Relaxed structures from a DFT study of the coincidence interface of Cu(111) with Ti(0001)

They can include metastable forms and reference structures, such as a clean host or a free molecule. Learned potentials proposed many of the starting structures, and made any amorphous part.

A slab (Cu48Ti36), relaxed in r2SCAN with the first 9 atoms held:
84
Lattice="7.5846 4.379 0 -7.5846 4.379 0 0 0 28.2729" pbc="T T F"
Ti -0.811 1.457 22.275
Ti -3.339 2.917 22.275
Ti 1.717 2.917 22.275
Ti -5.867 4.377 22.275
Ti -0.811 4.377 22.275
Ti 4.245 4.377 22.275
Ti -3.339 5.836 22.275
Ti 1.717 5.836 22.275
Ti -0.811 7.296 22.275
Cu -2.497 1.457 6.96
Cu 0.031 1.455 6.951
Cu -6.29 3.648 6.951
Cu -3.759 3.647 6.951
Cu -1.234 3.648 6.951
Cu 1.297 3.647 6.951
Cu 3.823 3.648 6.951
Cu -5.025 5.836 6.96
Cu -2.497 5.834 6.951
Cu 0.032 5.836 6.96
Cu 2.56 5.834 6.951
Cu -1.231 8.026 6.951
Cu -1.229 0.726 8.999
Cu -5.025 2.917 8.975
Cu -2.497 2.92 8.999
Cu 0.032 2.917 8.975
Cu 2.559 2.92 8.999
Cu -6.292 5.104 8.999
Cu -3.757 5.105 8.999
Cu -1.235 5.104 8.999
Cu 1.299 5.105 8.999
Cu 3.821 5.104 8.999
Cu -2.497 7.296 8.975
Cu 0.031 7.299 8.999
Cu -3.78 2.198 11.036
Cu -1.213 2.198 11.036
Cu 1.276 2.198 11.036
Cu -5.025 4.354 11.036
Cu 0.032 4.354 11.036
Cu 5.088 4.354 11.036
Cu -3.741 6.577 11.036
Cu -1.252 6.577 11.036
Cu 1.315 6.577 11.036
Cu -7.553 4.377 11.086
Cu -2.497 4.377 11.086
Cu 2.56 4.377 11.086
Cu -2.497 1.457 12.972
Cu -5.025 5.836 12.972
Cu 0.032 5.836 12.972
Cu 0.038 1.461 13.208
Cu -6.289 3.639 13.208
Cu -1.233 3.639 13.208
Cu 3.824 3.639 13.208
Cu -3.767 3.651 13.208
Cu 1.29 3.651 13.208
Cu -2.49 5.84 13.208
Cu 2.566 5.84 13.208
Cu -1.239 8.03 13.208
Ti -2.497 1.457 15.406
Ti -5.025 5.836 15.406
Ti 0.032 5.836 15.406
Ti -5.025 2.917 15.455
Ti 0.032 2.917 15.455
Ti -7.553 4.377 15.457
Ti -2.497 4.377 15.457
Ti 2.56 4.377 15.457
Ti -2.497 7.296 15.455
Ti -0.843 1.458 17.672
Ti -3.324 2.889 17.672
Ti 1.732 2.889 17.672
Ti -5.851 4.404 17.672
Ti -0.794 4.404 17.672
Ti 4.262 4.404 17.672
Ti -3.371 5.837 17.672
Ti 1.685 5.837 17.672
Ti -0.796 7.268 17.672
Ti -2.497 1.457 20.104
Ti -5.025 2.917 20.1
Ti 0.032 2.917 20.1
Ti -7.553 4.377 20.101
Ti -2.497 4.377 20.101
Ti 2.56 4.377 20.101
Ti -5.025 5.836 20.104
Ti 0.032 5.836 20.104
Ti -2.497 7.296 20.1

A slab (Cu48Ti36), relaxed in r2SCAN with the first 9 atoms held:
84
Lattice="7.5846 4.379 0 -7.5846 4.379 0 0 0 28.2729" pbc="T T F"
Ti 0.83 1.465 22.275
Ti -1.698 2.925 22.275
Ti 3.359 2.925 22.275
Ti -4.226 4.384 22.275
Ti 0.83 4.384 22.275
Ti 5.887 4.384 22.275
Ti -1.698 5.844 22.275
Ti 3.359 5.844 22.275
Ti 0.83 7.304 22.275
Cu -2.962 2.194 6.98
Cu -0.433 2.195 6.98
Cu 2.094 2.194 6.98
Cu -6.754 4.385 6.98
Cu -4.226 4.384 6.981
Cu -1.698 4.385 6.98
Cu 0.83 4.384 6.981
Cu 3.358 4.385 6.98
Cu 5.887 4.384 6.981
Cu -2.961 6.574 6.98
Cu -0.434 6.573 6.98
Cu 2.095 6.574 6.98
Cu -1.696 1.465 9.017
Cu 0.83 1.465 9.025
Cu -5.491 3.656 9.017
Cu -2.963 3.653 9.017
Cu -0.435 3.656 9.017
Cu 2.094 3.653 9.017
Cu 4.621 3.656 9.017
Cu -4.224 5.844 9.017
Cu -1.698 5.844 9.025
Cu 0.833 5.844 9.017
Cu 3.359 5.844 9.025
Cu -0.434 8.032 9.017
Cu -0.429 0.713 11.077
Cu -4.247 2.932 11.077
Cu -1.698 2.925 11.072
Cu 0.809 2.932 11.077
Cu 3.359 2.925 11.072
Cu -5.473 5.129 11.077
Cu -2.958 5.092 11.077
Cu -0.417 5.129 11.077
Cu 2.099 5.092 11.077
Cu 4.64 5.129 11.077
Cu -1.719 7.311 11.077
Cu 0.83 7.304 11.072
Cu -0.491 2.101 13.146
Cu -3.015 2.291 13.146
Cu 2.042 2.291 13.146
Cu -6.644 4.382 13.146
Cu -1.588 4.382 13.146
Cu 3.468 4.382 13.146
Cu -3.019 6.48 13.146
Cu 2.038 6.48 13.146
Cu -0.486 6.67 13.146
Cu -4.226 4.384 13.221
Cu 0.83 4.384 13.221
Cu 5.887 4.384 13.221
Ti -5.046 2.969 15.431
Ti 0.01 2.969 15.431
Ti 5.066 2.969 15.431
Ti -2.59 4.381 15.431
Ti 2.466 4.381 15.431
Ti 7.523 4.381 15.431
Ti -5.041 5.803 15.431
Ti 0.015 5.803 15.431
Ti 5.072 5.803 15.431
Ti 0.83 1.465 17.647
Ti -1.698 5.844 17.647
Ti 3.359 5.844 17.647
Ti -1.698 2.925 17.652
Ti 3.359 2.925 17.652
Ti -4.226 4.384 17.699
Ti 0.83 4.384 17.699
Ti 5.887 4.384 17.699
Ti 0.83 7.304 17.652
Ti -0.002 0.006 20.102
Ti -2.546 1.473 20.102
Ti 2.51 1.473 20.102
Ti -0.016 2.916 20.102
Ti 5.04 2.916 20.102
Ti -2.531 4.385 20.102
Ti 2.526 4.385 20.102
Ti -0.018 5.852 20.102
Ti 2.512 7.295 20.102

A slab (Cu48Ti36), relaxed in r2SCAN with the first 9 atoms held:
84
Lattice="7.5846 4.379 0 -7.5846 4.379 0 0 0 28.2729" pbc="T T F"
Ti 0.83 1.457 22.275
Ti -1.698 2.917 22.275
Ti 3.359 2.917 22.275
Ti -4.226 4.376 22.275
Ti 0.83 4.376 22.275
Ti 5.887 4.376 22.275
Ti -1.698 5.836 22.275
Ti 3.359 5.836 22.275
Ti 0.83 7.296 22.275
Cu -0.434 0.727 6.98
Cu -4.226 2.917 6.98
Cu -1.698 2.917 6.982
Cu 0.83 2.917 6.98
Cu 3.359 2.917 6.982
Cu -5.49 5.106 6.98
Cu -2.962 5.106 6.98
Cu -0.433 5.106 6.98
Cu 2.094 5.106 6.98
Cu 4.623 5.106 6.98
Cu -1.698 7.296 6.98
Cu 0.83 7.296 6.982
Cu -2.963 2.189 9.018
Cu -0.434 2.185 9.018
Cu 2.093 2.189 9.018
Cu -6.752 4.377 9.018
Cu -4.226 4.376 9.025
Cu -1.696 4.377 9.018
Cu 0.83 4.376 9.025
Cu 3.361 4.377 9.018
Cu 5.887 4.376 9.025
Cu -2.963 6.564 9.018
Cu -0.435 6.568 9.018
Cu 2.094 6.564 9.018
Cu -1.719 1.464 11.077
Cu 0.83 1.457 11.073
Cu -5.486 3.625 11.077
Cu -0.429 3.625 11.077
Cu 4.627 3.625 11.077
Cu -2.945 3.661 11.077
Cu 2.111 3.661 11.077
Cu -4.247 5.843 11.077
Cu -1.698 5.836 11.073
Cu 0.809 5.843 11.077
Cu 3.359 5.836 11.073
Cu -0.417 8.04 11.077
Cu -0.486 0.824 13.147
Cu -4.116 2.914 13.147
Cu 0.94 2.914 13.147
Cu -5.547 5.012 13.147
Cu -0.491 5.012 13.147
Cu 4.566 5.012 13.147
Cu -3.015 5.203 13.147
Cu 2.042 5.203 13.147
Cu -1.588 7.293 13.147
Cu -1.698 2.917 13.222
Cu 3.359 2.917 13.222
Cu 0.83 7.296 13.222
Ti -2.518 1.502 15.431
Ti 2.538 1.502 15.431
Ti -0.062 2.914 15.431
Ti 4.995 2.914 15.431
Ti -2.513 4.335 15.431
Ti 2.543 4.335 15.431
Ti 0.01 5.88 15.431
Ti 2.466 7.293 15.431
Ti 0.015 8.714 15.431
Ti -4.226 4.376 17.647
Ti 0.83 4.376 17.647
Ti 5.887 4.376 17.647
Ti 0.83 1.457 17.651
Ti -1.698 2.917 17.698
Ti 3.359 2.917 17.698
Ti -1.698 5.836 17.651
Ti 3.359 5.836 17.651
Ti 0.83 7.296 17.698
Ti -0.002 2.917 20.102
Ti 5.054 2.917 20.102
Ti -2.546 4.385 20.102
Ti 2.51 4.385 20.102
Ti 7.567 4.385 20.102
Ti -5.073 5.827 20.102
Ti -0.017 5.827 20.102
Ti 5.04 5.827 20.102
Ti 2.526 7.296 20.102

A slab (Cu49Ti36), relaxed in r2SCAN with the first 9 atoms held:
85
Lattice="7.5846 4.379 0 -7.5846 4.379 0 0 0 28.2729" pbc="T T F"
Ti -0.809 1.46 22.275
Ti -3.337 2.919 22.275
Ti 1.72 2.919 22.275
Ti -5.865 4.379 22.275
Ti -0.809 4.379 22.275
Ti 4.248 4.379 22.275
Ti -3.337 5.838 22.275
Ti 1.72 5.838 22.275
Ti -0.809 7.298 22.275
Cu 0.034 5.838 6.844
Cu 0.032 1.449 6.874
Cu -2.494 1.46 6.899
Cu -6.278 3.649 6.855
Cu -1.231 3.644 6.865
Cu 1.294 3.642 6.855
Cu -3.748 3.652 6.874
Cu 3.819 3.656 6.874
Cu -5.022 5.838 6.87
Cu -2.498 5.846 6.855
Cu 2.567 5.839 6.865
Cu -1.233 8.032 6.865
Cu -1.226 0.728 8.937
Cu -5.005 2.926 8.897
Cu -2.495 2.923 8.937
Cu 0.032 2.901 8.897
Cu 2.556 2.915 8.91
Cu 5.076 2.931 8.897
Cu -6.28 5.105 8.91
Cu -3.758 5.116 8.91
Cu -1.242 5.111 8.878
Cu 1.302 5.097 8.878
Cu 3.823 5.106 8.937
Cu 0.042 7.307 8.878
Cu -0.003 4.363 10.881
Cu 1.33 6.544 10.881
Cu -1.225 6.608 10.881
Cu -1.252 2.23 11.004
Cu 1.305 2.205 10.984
Cu 2.574 4.32 10.99
Cu -7.505 4.419 10.99
Cu -5.039 4.377 10.984
Cu -2.551 4.398 10.99
Cu 5.137 4.378 11.004
Cu 3.802 6.528 11.004
Cu -3.748 6.554 10.984
Cu 0.034 5.838 12.813
Cu 0.817 3.571 13.089
Cu -1.494 4.019 13.134
Cu 2.374 5.425 13.134
Cu -2.32 6.294 13.089
Cu 1.606 7.65 13.089
Cu -0.778 8.072 13.134
Cu 1.171 1.167 13.208
Cu 3.005 2.81 13.208
Cu -4.074 4.78 13.208
Cu -1.1 1.679 13.347
Cu -3.381 2.557 13.347
Cu 4.584 4.521 13.347
Ti 0.034 5.838 15.311
Ti -5.006 2.932 15.423
Ti 0.037 2.899 15.423
Ti 2.569 4.343 15.42
Ti -7.523 4.403 15.42
Ti -2.529 4.391 15.42
Ti -5.022 5.838 15.442
Ti -2.513 7.306 15.423
Ti -2.494 1.46 15.538
Ti -0.8 4.391 17.622
Ti 1.704 5.84 17.622
Ti -0.802 7.284 17.622
Ti -0.783 1.453 17.694
Ti -3.344 2.945 17.694
Ti 1.717 2.918 17.673
Ti -5.862 4.378 17.673
Ti 4.229 4.36 17.694
Ti -3.337 5.841 17.673
Ti -2.494 1.46 20.118
Ti -5.024 2.914 20.102
Ti 0.031 2.923 20.102
Ti -7.552 4.374 20.103
Ti -2.489 4.38 20.103
Ti 2.559 4.382 20.103
Ti -5.022 5.838 20.1
Ti 0.034 5.838 20.082
Ti -2.489 7.299 20.102

A slab (Cu45Ti36), relaxed in r2SCAN with the first 9 atoms held:
81
Lattice="7.5846 4.379 0 -7.5846 4.379 0 0 0 28.2729" pbc="T T F"
Ti -0.843 1.453 22.275
Ti -3.371 2.913 22.275
Ti 1.685 2.913 22.275
Ti -5.899 4.373 22.275
Ti -0.843 4.373 22.275
Ti 4.214 4.373 22.275
Ti -3.371 5.832 22.275
Ti 1.685 5.832 22.275
Ti -0.843 7.292 22.275
Cu -1.264 2.183 7.322
Cu 1.264 2.183 7.322
Cu -5.057 4.373 7.322
Cu -2.528 4.373 7.308
Cu 0 4.373 7.322
Cu 2.528 4.373 7.308
Cu 5.056 4.373 7.322
Cu -3.792 6.562 7.322
Cu -1.264 6.562 7.322
Cu 1.264 6.562 7.322
Cu 3.792 6.562 7.322
Cu 0 8.751 7.308
Cu 0 1.448 9.353
Cu -3.788 3.646 9.353
Cu -1.269 3.645 9.353
Cu 1.268 3.646 9.353
Cu 3.787 3.645 9.353
Cu -5.057 5.832 9.364
Cu -2.528 5.827 9.353
Cu 0 5.832 9.364
Cu 2.528 5.827 9.353
Cu 5.056 5.832 9.364
Cu -1.26 8.025 9.353
Cu 1.259 8.024 9.353
Cu -2.531 2.928 11.422
Cu 0 2.913 11.379
Cu 2.525 2.928 11.422
Cu -6.332 5.092 11.422
Cu -3.778 5.098 11.422
Cu -1.276 5.092 11.422
Cu 1.278 5.098 11.422
Cu 3.781 5.092 11.422
Cu 6.335 5.098 11.422
Cu -2.528 7.292 11.379
Cu -0.003 7.307 11.422
Cu 2.528 7.292 11.379
Cu -1.27 2.195 13.428
Cu 1.257 2.172 13.428
Cu 3.786 2.195 13.428
Cu -5.043 4.372 13.428
Cu 0.013 4.372 13.428
Cu 5.069 4.372 13.428
Cu -1.271 6.551 13.428
Cu 1.258 6.574 13.428
Cu 3.785 6.551 13.428
Ti -2.528 4.373 14.971
Ti 2.528 4.373 14.971
Ti 0 8.751 14.971
Ti 0 2.913 15.588
Ti -5.057 5.832 15.58
Ti 0 5.832 15.58
Ti 5.056 5.832 15.58
Ti -2.528 7.292 15.588
Ti 2.528 7.292 15.588
Ti -0.793 1.355 17.677
Ti -3.311 3.005 17.677
Ti 1.745 3.005 17.677
Ti -6.009 4.378 17.677
Ti -0.953 4.378 17.677
Ti 4.104 4.378 17.677
Ti -3.321 5.734 17.677
Ti 1.735 5.734 17.677
Ti -0.783 7.384 17.677
Ti 0 2.913 20.103
Ti -2.528 4.373 20.113
Ti 2.528 4.373 20.113
Ti -5.057 5.832 20.107
Ti 0 5.832 20.107
Ti 5.056 5.832 20.107
Ti -2.528 7.292 20.103
Ti 2.528 7.292 20.103
Ti 0 8.751 20.113

A slab (Cu46Ti36), relaxed in r2SCAN with the first 9 atoms held:
82
Lattice="7.5846 4.379 0 -7.5846 4.379 0 0 0 28.2729" pbc="T T F"
Ti -0.844 1.456 22.275
Ti -3.372 2.915 22.275
Ti 1.684 2.915 22.275
Ti -5.9 4.375 22.275
Ti -0.844 4.375 22.275
Ti 4.213 4.375 22.275
Ti -3.372 5.835 22.275
Ti 1.684 5.835 22.275
Ti -0.844 7.294 22.275
Cu 2.527 4.375 7.147
Cu -3.787 2.186 7.178
Cu -1.253 2.192 7.194
Cu 1.266 2.18 7.179
Cu -5.058 4.361 7.194
Cu -2.529 4.375 7.198
Cu -0.005 4.38 7.178
Cu 5.058 4.38 7.179
Cu -3.796 6.559 7.178
Cu -1.277 6.572 7.194
Cu 1.257 6.565 7.179
Cu -0.001 8.754 7.2
Cu -2.509 1.468 9.215
Cu 0.011 1.454 9.242
Cu -3.784 3.635 9.242
Cu 1.263 3.647 9.19
Cu 3.79 3.645 9.19
Cu -1.261 3.658 9.242
Cu 6.315 3.657 9.242
Cu -5.057 5.811 9.215
Cu -2.542 5.832 9.242
Cu -0.022 5.846 9.215
Cu 2.528 5.834 9.19
Cu 1.255 8.014 9.242
Cu 2.526 2.872 11.209
Cu 1.226 5.127 11.209
Cu 3.829 5.126 11.209
Cu -1.24 0.732 11.318
Cu -2.516 2.934 11.319
Cu 0.008 2.921 11.275
Cu 5.045 2.921 11.275
Cu -6.329 5.08 11.318
Cu -3.783 5.084 11.319
Cu -1.288 5.107 11.319
Cu -0.019 7.313 11.318
Cu 2.528 7.283 11.275
Cu 2.527 4.375 13.09
Cu -1.264 2.2 13.345
Cu 1.26 2.168 13.342
Cu -5.045 4.367 13.345
Cu 5.072 4.381 13.342
Cu -1.278 6.558 13.345
Cu 1.25 6.576 13.342
Cu -0.002 4.381 13.353
Cu -3.798 6.56 13.353
Cu 3.797 6.562 13.353
Ti -2.529 4.375 14.823
Ti -0.001 8.754 14.853
Ti 0.006 2.892 15.536
Ti 5.072 2.933 15.536
Ti 2.527 4.375 15.495
Ti -5.081 5.823 15.533
Ti 5.078 5.82 15.533
Ti 0 5.861 15.533
Ti 2.503 7.3 15.536
Ti -0.792 1.365 17.647
Ti -3.318 3.004 17.626
Ti -6.005 4.376 17.647
Ti -0.947 4.377 17.626
Ti -3.322 5.744 17.626
Ti -0.791 7.384 17.647
Ti 1.719 2.965 17.745
Ti 4.152 4.38 17.745
Ti 1.71 5.78 17.745
Ti -2.528 1.464 20.105
Ti -5.05 2.92 20.104
Ti -0.008 2.919 20.104
Ti -2.529 4.375 20.082
Ti -5.05 5.829 20.105
Ti -0.009 5.831 20.105
Ti -2.529 7.286 20.104
Ti -0.001 8.754 20.088
Ti 2.527 4.375 20.151

A slab (Cu47Ti36), relaxed in r2SCAN with the first 9 atoms held:
83
Lattice="7.5846 4.379 0 -7.5846 4.379 0 0 0 28.2729" pbc="T T F"
Ti -0.845 1.464 22.275
Ti -3.373 2.924 22.275
Ti 1.684 2.924 22.275
Ti -5.901 4.383 22.275
Ti -0.845 4.383 22.275
Ti 4.212 4.383 22.275
Ti -3.373 5.843 22.275
Ti 1.684 5.843 22.275
Ti -0.845 7.303 22.275
Cu -0.002 5.843 7.049
Cu -2.53 1.464 7.053
Cu 0.001 1.456 7.07
Cu 2.526 1.464 7.103
Cu -1.258 3.649 7.052
Cu 6.311 3.649 7.052
Cu -6.326 3.66 7.068
Cu -3.789 3.66 7.07
Cu 1.27 3.654 7.068
Cu 3.782 3.655 7.07
Cu -2.534 5.836 7.068
Cu 2.526 5.852 7.052
Cu 1.263 0.733 9.146
Cu -5.057 2.944 9.089
Cu -2.518 2.925 9.092
Cu 0.015 2.913 9.089
Cu 2.525 2.924 9.146
Cu 5.037 2.915 9.089
Cu -3.794 5.115 9.146
Cu -1.262 5.103 9.089
Cu 1.269 5.122 9.089
Cu 3.783 5.123 9.092
Cu 6.314 5.102 9.092
Cu -0.013 7.304 9.089
Cu -3.812 2.224 11.122
Cu -1.231 2.194 11.122
Cu 0.014 4.351 11.116
Cu 5.037 4.353 11.122
Cu -1.302 6.576 11.116
Cu 1.282 6.603 11.116
Cu 1.282 2.184 11.229
Cu 3.772 2.182 11.229
Cu -5.06 4.405 11.229
Cu -2.52 4.378 11.179
Cu 2.526 4.395 11.179
Cu 7.573 4.377 11.179
Cu -2.53 1.464 13.035
Cu -0.002 5.843 13.021
Cu 0.016 1.461 13.273
Cu -1.258 3.645 13.273
Cu 3.779 3.639 13.273
Cu -6.325 3.652 13.279
Cu -3.801 3.67 13.273
Cu 1.262 3.656 13.279
Cu 6.307 3.651 13.273
Cu -2.528 5.842 13.279
Cu 2.53 5.854 13.273
Ti 2.526 1.464 14.706
Ti -0.002 5.843 15.436
Ti -0.004 0.03 15.493
Ti -2.53 1.464 15.455
Ti -5.033 2.941 15.49
Ti 0 2.893 15.49
Ti 5.027 2.937 15.49
Ti -2.551 4.369 15.493
Ti 2.55 4.372 15.493
Ti 1.732 2.839 17.595
Ti -5.852 4.468 17.595
Ti -3.471 5.843 17.595
Ti -0.891 1.466 17.72
Ti -3.351 2.882 17.72
Ti -0.817 4.423 17.692
Ti 4.237 4.423 17.72
Ti 1.635 5.847 17.692
Ti -0.824 7.259 17.692
Ti -2.53 1.464 20.129
Ti 2.526 1.464 20.053
Ti -5.065 2.928 20.103
Ti 0.005 2.927 20.103
Ti -7.58 4.379 20.103
Ti -2.53 4.391 20.103
Ti 2.519 4.38 20.103
Ti -0.002 5.843 20.13
Ti -2.531 7.295 20.103

A slab (Cu47Ti36), relaxed in r2SCAN with the first 9 atoms held:
83
Lattice="7.5846 4.379 0 -7.5846 4.379 0 0 0 28.2729" pbc="T T F"
Ti 0.837 1.461 22.275
Ti -1.691 2.921 22.275
Ti 3.365 2.921 22.275
Ti -4.22 4.38 22.275
Ti 0.837 4.38 22.275
Ti 5.893 4.38 22.275
Ti -1.691 5.84 22.275
Ti 3.365 5.84 22.275
Ti 0.837 7.3 22.275
Cu 1.254 0.729 7.07
Cu -2.528 2.918 7.054
Cu -0.005 2.924 7.057
Cu 2.517 2.918 7.05
Cu 5.047 2.92 7.057
Cu -3.804 5.106 7.054
Cu -1.271 5.117 7.054
Cu 1.258 5.116 7.05
Cu 3.792 5.107 7.05
Cu 6.319 5.108 7.07
Cu -0.006 7.304 7.07
Cu 2.525 7.298 7.057
Cu -1.262 2.184 9.102
Cu 1.251 2.182 9.1
Cu 3.777 2.186 9.079
Cu -5.072 4.377 9.102
Cu -2.534 4.38 9.088
Cu -0.006 4.391 9.079
Cu 2.522 4.38 9.083
Cu 5.062 4.378 9.1
Cu 7.579 4.38 9.136
Cu -1.269 6.58 9.102
Cu 1.254 6.581 9.1
Cu 3.795 6.565 9.079
Cu -3.826 3.643 11.124
Cu -1.25 3.631 11.124
Cu 1.236 3.63 11.117
Cu 3.815 3.641 11.117
Cu -2.527 5.868 11.124
Cu 2.516 5.87 11.117
Cu -0.005 1.443 11.217
Cu 2.522 1.461 11.169
Cu 6.329 3.661 11.217
Cu -0.006 5.84 11.169
Cu 5.051 5.84 11.169
Cu 1.242 8.037 11.217
Cu -2.534 4.38 13.045
Cu 2.522 4.38 13.03
Cu -3.803 2.198 13.274
Cu -1.262 2.174 13.271
Cu 1.259 2.192 13.277
Cu 3.794 2.191 13.274
Cu -5.082 4.382 13.271
Cu -0.01 4.373 13.274
Cu 5.049 4.38 13.277
Cu -1.259 6.586 13.271
Cu 1.259 6.568 13.277
Ti 7.579 4.38 14.714
Ti 2.522 4.38 15.444
Ti -2.512 1.476 15.492
Ti -0.032 2.905 15.489
Ti -5.063 2.951 15.489
Ti -2.534 4.38 15.464
Ti -5.06 5.813 15.492
Ti -0.03 5.852 15.492
Ti -2.508 7.285 15.489
Ti 0.787 1.377 17.595
Ti 5.991 4.38 17.595
Ti 0.789 7.385 17.595
Ti -1.712 2.961 17.723
Ti 3.345 2.963 17.694
Ti -4.175 4.378 17.723
Ti 0.883 4.377 17.694
Ti -1.716 5.802 17.723
Ti 3.339 5.801 17.694
Ti 2.515 1.465 20.103
Ti 0.001 2.916 20.104
Ti 5.051 2.929 20.104
Ti -2.534 4.38 20.13
Ti 2.522 4.38 20.131
Ti 7.579 4.38 20.053
Ti 0.001 5.844 20.103
Ti 5.05 5.832 20.103
Ti 2.515 7.296 20.104

A slab (Cu48Ti36), relaxed in r2SCAN with the first 9 atoms held:
84
Lattice="7.5846 4.379 0 -7.5846 4.379 0 0 0 28.2729" pbc="T T F"
Ti -0.794 1.489 22.275
Ti -3.322 2.948 22.275
Ti 1.735 2.948 22.275
Ti -5.85 4.408 22.275
Ti -0.794 4.408 22.275
Ti 4.263 4.408 22.275
Ti -3.322 5.868 22.275
Ti 1.735 5.868 22.275
Ti -0.794 7.327 22.275
Cu -2.058 2.218 6.978
Cu 0.47 2.219 6.978
Cu 2.999 2.218 6.978
Cu -5.85 4.408 6.979
Cu -3.321 4.409 6.978
Cu -0.794 4.408 6.979
Cu 1.735 4.409 6.978
Cu 4.263 4.408 6.979
Cu 6.791 4.409 6.978
Cu -2.058 6.598 6.978
Cu 0.471 6.597 6.978
Cu 2.998 6.598 6.978
Cu -0.794 1.489 9.023
Cu 1.732 1.489 9.015
Cu -4.584 3.68 9.015
Cu -2.057 3.676 9.015
Cu 0.472 3.68 9.015
Cu 2.999 3.676 9.015
Cu 5.528 3.68 9.015
Cu -3.322 5.868 9.023
Cu -0.796 5.868 9.015
Cu 1.735 5.868 9.023
Cu 4.261 5.868 9.015
Cu 0.471 8.055 9.015
Cu 0.466 0.737 11.074
Cu -3.322 2.948 11.07
Cu 1.735 2.948 11.07
Cu -0.772 2.956 11.074
Cu 4.284 2.956 11.074
Cu -2.062 5.116 11.074
Cu 2.994 5.116 11.074
Cu -4.603 5.153 11.074
Cu 0.454 5.153 11.074
Cu 5.51 5.153 11.074
Cu -0.794 7.327 11.07
Cu 1.756 7.335 11.074
Cu 0.527 2.125 13.144
Cu -2.005 2.314 13.144
Cu 3.051 2.314 13.144
Cu -3.431 4.406 13.144
Cu 1.625 4.406 13.144
Cu 6.682 4.406 13.144
Cu -2.001 6.504 13.144
Cu 3.055 6.504 13.144
Cu 0.523 6.693 13.144
Cu -5.85 4.408 13.219
Cu -0.794 4.408 13.219
Cu 4.263 4.408 13.219
Ti -2.507 1.447 15.429
Ti -5.029 2.993 15.429
Ti 0.027 2.993 15.429
Ti 5.083 2.993 15.429
Ti -7.486 4.405 15.429
Ti -2.429 4.405 15.429
Ti 2.627 4.405 15.429
Ti -5.035 5.826 15.429
Ti 0.021 5.826 15.429
Ti -0.794 1.489 17.645
Ti -3.322 2.948 17.65
Ti 1.735 2.948 17.65
Ti -3.322 5.868 17.645
Ti 1.735 5.868 17.645
Ti -0.794 7.327 17.65
Ti -5.85 4.408 17.698
Ti -0.794 4.408 17.698
Ti 4.263 4.408 17.698
Ti 0.039 0.03 20.103
Ti -2.473 1.498 20.103
Ti 2.583 1.498 20.103
Ti -5.003 2.939 20.103
Ti 0.054 2.939 20.103
Ti -2.49 4.409 20.103
Ti 2.567 4.409 20.103
Ti 0.055 5.877 20.103
Ti -2.474 7.318 20.103

A slab (Cu49Ti36), relaxed in r2SCAN with the first 9 atoms held:
85
Lattice="7.5846 4.379 0 -7.5846 4.379 0 0 0 28.2729" pbc="T T F"
Ti -0.798 1.456 22.275
Ti -3.326 2.916 22.275
Ti 1.73 2.916 22.275
Ti -5.855 4.375 22.275
Ti -0.798 4.375 22.275
Ti 4.258 4.375 22.275
Ti -3.326 5.835 22.275
Ti 1.73 5.835 22.275
Ti -0.798 7.295 22.275
Cu 0.045 5.835 6.844
Cu 0.048 1.445 6.877
Cu -2.484 1.456 6.869
Cu -1.214 3.638 6.855
Cu 1.311 3.641 6.868
Cu 3.826 3.648 6.877
Cu -6.273 3.65 6.868
Cu -3.74 3.654 6.877
Cu -5.012 5.835 6.907
Cu -2.489 5.835 6.868
Cu 2.577 5.843 6.855
Cu -1.229 8.024 6.855
Cu -1.225 0.723 8.91
Cu -4.998 2.929 8.899
Cu -2.478 2.913 8.91
Cu 0.049 2.897 8.899
Cu 2.572 2.919 8.945
Cu -6.278 5.103 8.945
Cu -3.744 5.104 8.945
Cu -1.222 5.092 8.877
Cu 1.321 5.11 8.877
Cu 3.836 5.111 8.91
Cu -2.502 7.3 8.899
Cu 0.034 7.303 8.877
Cu 0.083 4.361 10.88
Cu -1.252 6.539 10.88
Cu 1.302 6.606 10.88
Cu -0.001 0.034 10.994
Cu -3.758 2.172 10.979
Cu -1.226 2.201 10.979
Cu 1.33 2.225 11.017
Cu -2.493 4.317 10.994
Cu -5.057 4.374 11.017
Cu 2.628 4.396 10.994
Cu 5.118 4.373 10.979
Cu -3.724 6.527 11.017
Cu 0.045 5.835 12.813
Cu -0.739 3.561 13.084
Cu 1.565 4.017 13.135
Cu -2.29 5.427 13.135
Cu 2.406 6.294 13.084
Cu -1.533 7.65 13.084
Cu 0.859 8.061 13.135
Cu -1.096 1.16 13.204
Cu -2.921 2.806 13.204
Cu 4.151 4.782 13.204
Cu 1.174 1.668 13.357
Cu 3.455 2.561 13.357
Cu -4.496 4.518 13.357
Ti 0.045 5.835 15.314
Ti 0.037 0.025 15.422
Ti -2.484 1.456 15.448
Ti -5.017 2.933 15.423
Ti 0.062 2.911 15.423
Ti -2.505 4.354 15.422
Ti 2.602 4.368 15.422
Ti -2.496 7.282 15.423
Ti -5.012 5.835 15.537
Ti -0.796 4.397 17.628
Ti 1.71 5.826 17.628
Ti -0.781 7.282 17.628
Ti -0.787 1.467 17.668
Ti -3.342 2.92 17.668
Ti 1.719 2.935 17.693
Ti -5.866 4.356 17.693
Ti 4.262 4.36 17.668
Ti -3.304 5.835 17.693
Ti -2.484 1.456 20.108
Ti -5.015 2.911 20.103
Ti 0.042 2.921 20.103
Ti -7.545 4.376 20.103
Ti -2.481 4.371 20.103
Ti 2.576 4.38 20.103
Ti -5.012 5.835 20.109
Ti 0.045 5.835 20.081
Ti -2.478 7.295 20.103
